Relaxed point defects in TaAgS3 (Pnma)

Each is one defect in a periodic cell, named by the atoms that it adds and removes. Nearby atoms may have rearranged, and its site needn't be the most stable one. Unless it was free, the lattice is the bulk crystal's, which may come from another functional.

One interstitial H atom (Ag12HS36Ta12, charge +1), loosely relaxed in r2SCAN:
61
Lattice="10.3931 0 0 0 10.5836 0 0 0 12.5674" pbc="T T T"
S 9.637 0.905 1.11
S 2.677 4.464 1.055
S 2.607 7.993 1.127
S 2.628 0.922 1.244
S 9.665 4.425 1.2
S 9.632 7.926 1.181
Ta 1.098 2.72 1.35
Ta 1.023 6.23 1.604
Ta 0.932 9.728 1.608
S 5.841 2.621 2.489
S 5.831 6.165 2.463
S 5.862 9.709 2.51
Ag 7.715 0.886 2.632
Ag 7.671 4.387 2.624
Ag 7.67 7.91 2.643
Ag 2.53 4.245 3.607
Ag 2.772 0.268 3.7
Ag 2.507 7.887 3.686
S 0.666 2.526 3.778
S 0.724 6.112 3.843
S 0.578 9.698 3.84
H 10.134 3.512 3.959
Ta 6.235 2.644 4.716
Ta 6.186 6.167 4.697
Ta 6.271 9.689 4.74
S 4.457 4.402 5.145
S 4.507 0.888 5.22
S 7.865 0.89 5.191
S 7.836 4.421 5.182
S 4.466 7.943 5.169
S 7.843 7.911 5.192
S 2.585 2.636 7.418
S 2.576 6.171 7.414
S 5.939 6.164 7.44
S 2.585 9.706 7.427
S 5.951 2.648 7.451
S 5.956 9.686 7.459
Ta 4.2 0.886 7.923
Ta 4.19 4.417 7.907
Ta 4.188 7.939 7.913
S 9.743 0.893 8.783
S 9.738 4.415 8.781
S 9.747 7.936 8.751
Ag 7.898 2.657 8.934
Ag 7.886 6.18 8.921
Ag 7.913 9.715 8.92
Ag 2.721 2.636 9.959
Ag 2.686 6.18 9.964
Ag 2.695 9.715 9.982
S 4.538 4.415 10.139
S 4.536 7.934 10.144
S 4.558 0.875 10.158
Ta 9.304 0.865 11.005
Ta 9.353 4.44 11.001
Ta 9.4 7.946 10.975
S 0.743 2.635 11.409
S 0.737 6.171 11.45
S 0.728 9.711 11.449
S 7.749 2.663 11.488
S 7.76 6.189 11.474
S 7.737 9.672 11.467

One interstitial H atom (Ag12HS36Ta12, charge -1), loosely relaxed in r2SCAN:
61
Lattice="10.3931 0 0 0 10.5836 0 0 0 12.5674" pbc="T T T"
S 2.669 0.914 1.14
S 2.651 4.431 1.097
S 2.65 7.978 1.099
S 9.665 0.913 1.182
S 9.65 4.386 1.158
S 9.653 8.024 1.159
Ta 1.035 6.202 1.506
Ta 1.02 2.66 1.619
Ta 1.023 9.748 1.621
S 5.879 6.196 2.446
S 5.846 2.667 2.465
S 5.844 9.727 2.463
Ag 7.7 0.898 2.633
Ag 7.715 7.976 2.641
Ag 7.716 4.407 2.651
Ag 2.486 4.508 3.646
Ag 2.482 7.874 3.644
Ag 2.511 0.903 3.668
S 0.571 6.198 3.744
S 0.692 2.69 3.855
S 0.694 9.712 3.857
Ta 6.199 2.673 4.698
Ta 6.201 6.202 4.69
Ta 6.192 9.728 4.696
S 4.452 0.912 5.148
S 4.441 4.441 5.127
S 4.438 7.96 5.125
S 7.815 0.905 5.184
S 7.814 4.438 5.193
S 7.813 7.964 5.187
S 2.543 2.67 7.394
S 5.915 2.685 7.43
S 2.531 6.201 7.382
S 5.903 6.205 7.411
S 2.542 9.738 7.394
S 5.912 9.717 7.43
Ta 4.181 0.915 7.878
Ta 4.15 4.444 7.868
Ta 4.144 7.965 7.871
S 9.697 0.925 8.765
S 9.7 4.45 8.824
S 9.712 7.98 8.82
Ag 7.843 2.724 8.934
Ag 7.857 6.24 8.865
Ag 7.852 9.725 8.924
Ag 2.728 2.688 9.936
Ag 2.726 9.747 9.935
Ag 2.519 6.206 9.957
S 4.563 0.917 10.106
S 4.494 4.498 10.101
S 4.48 7.915 10.104
Ta 9.379 0.908 11.002
Ta 9.415 4.137 11.059
Ta 9.404 8.264 11.057
S 0.813 2.602 11.436
S 0.808 9.798 11.436
S 7.626 2.616 11.475
S 0.588 6.203 11.461
S 7.872 6.199 11.455
S 7.62 9.791 11.467
H 6.645 6.22 11.979

One interstitial H atom (Ag12HS36Ta12, atomic moments summing to 0.7 μB), loosely relaxed in r2SCAN:
61
Lattice="10.3931 0 0 0 10.5836 0 0 0 12.5674" pbc="T T T"
S 9.649 0.9 1.105
S 2.707 4.457 1.065
S 2.646 7.977 1.132
S 2.639 0.924 1.218
S 9.655 4.428 1.187
S 9.625 7.926 1.172
Ta 1.094 2.727 1.35
Ta 1.011 6.216 1.589
Ta 0.944 9.686 1.589
S 5.849 2.62 2.487
S 5.829 6.168 2.466
S 5.866 9.714 2.508
Ag 7.735 0.886 2.629
Ag 7.676 4.396 2.624
Ag 7.678 7.914 2.643
Ag 2.52 4.262 3.605
Ag 2.77 0.294 3.667
Ag 2.501 7.896 3.677
S 0.651 2.528 3.781
S 0.711 6.115 3.839
S 0.583 9.702 3.832
H 10.131 3.532 3.956
Ta 6.228 2.644 4.712
Ta 6.18 6.17 4.696
Ta 6.265 9.692 4.735
S 4.454 4.399 5.146
S 4.501 0.885 5.214
S 7.859 0.89 5.192
S 7.83 4.42 5.183
S 4.463 7.944 5.167
S 7.839 7.912 5.192
S 2.588 2.635 7.419
S 2.581 6.169 7.414
S 5.943 6.162 7.445
S 2.588 9.703 7.426
S 5.953 2.645 7.456
S 5.959 9.686 7.462
Ta 4.204 0.882 7.923
Ta 4.196 4.412 7.908
Ta 4.194 7.936 7.911
S 9.753 0.894 8.802
S 9.737 4.413 8.791
S 9.746 7.936 8.763
Ag 7.899 2.65 8.946
Ag 7.888 6.181 8.931
Ag 7.916 9.722 8.931
Ag 2.714 2.636 9.961
Ag 2.686 6.182 9.964
Ag 2.692 9.713 9.981
S 4.539 4.413 10.139
S 4.54 7.934 10.141
S 4.557 0.874 10.156
Ta 9.305 0.86 11.032
Ta 9.35 4.441 11.019
Ta 9.395 7.94 10.994
S 0.74 2.644 11.41
S 0.738 6.174 11.445
S 0.731 9.705 11.446
S 7.732 2.662 11.491
S 7.738 6.188 11.476
S 7.72 9.675 11.47
